Relaxed point defects in NiPdAl2Si2 (P-4m2)

Each is one defect in a periodic cell, named by the atoms that it adds and removes. Nearby atoms may have rearranged, and its site needn't be the most stable one. Unless it was free, the lattice is the bulk crystal's, which may come from another functional.

One Ni vacancy (Al16Ni7Pd8Si16), relaxed in r2SCAN:
47
Lattice="0 7.8332 -5.8324 7.8332 0 -5.8324 0 -7.8332 -5.8324" pbc="T T T"
Pd 5.95 -1.967 -14.606
Pd 5.95 1.967 -14.606
Al 5.87 -3.918 -13.035
Si 3.937 -1.964 -13.005
Al 5.867 0 -13.034
Si 3.937 1.964 -13.005
Al 5.87 3.918 -13.035
Al 1.698 0 -12.813
Ni 3.883 0 -11.705
Si 5.855 0 -10.382
Si 5.869 -3.896 -10.324
Al 3.915 -1.963 -10.295
Si 2.042 0 -10.264
Al 3.915 1.963 -10.295
Si 5.869 3.896 -10.324
Pd 1.883 -1.967 -8.774
Pd 1.883 1.967 -8.774
Pd 5.867 -1.883 -8.724
Pd 5.867 1.883 -8.724
Si 0 -5.792 -7.234
Al 1.963 -3.918 -7.202
Si 3.896 -1.964 -7.173
Al 1.967 0 -7.202
Si 3.896 1.964 -7.173
Al 1.963 3.918 -7.202
Si 0 5.792 -7.234
Si 0 -1.978 -7.115
Si 0 1.978 -7.115
Al 6.135 0 -6.981
Ni 3.95 0 -5.873
Ni 0 -3.95 -5.792
Ni 3.917 -3.917 -5.832
Ni 0 0 -5.832
Ni 3.917 3.917 -5.832
Ni 0 3.95 -5.792
Al 0 -6.135 -4.684
Al 0 6.135 -4.684
Si 1.964 -3.896 -4.492
Al 0 -1.967 -4.463
Al 3.918 -1.963 -4.463
Si 1.978 0 -4.549
Al 0 1.967 -4.463
Al 3.918 1.963 -4.463
Si 1.964 3.896 -4.492
Si 5.792 0 -4.431
Pd 1.967 -1.883 -2.891
Pd 1.967 1.883 -2.891
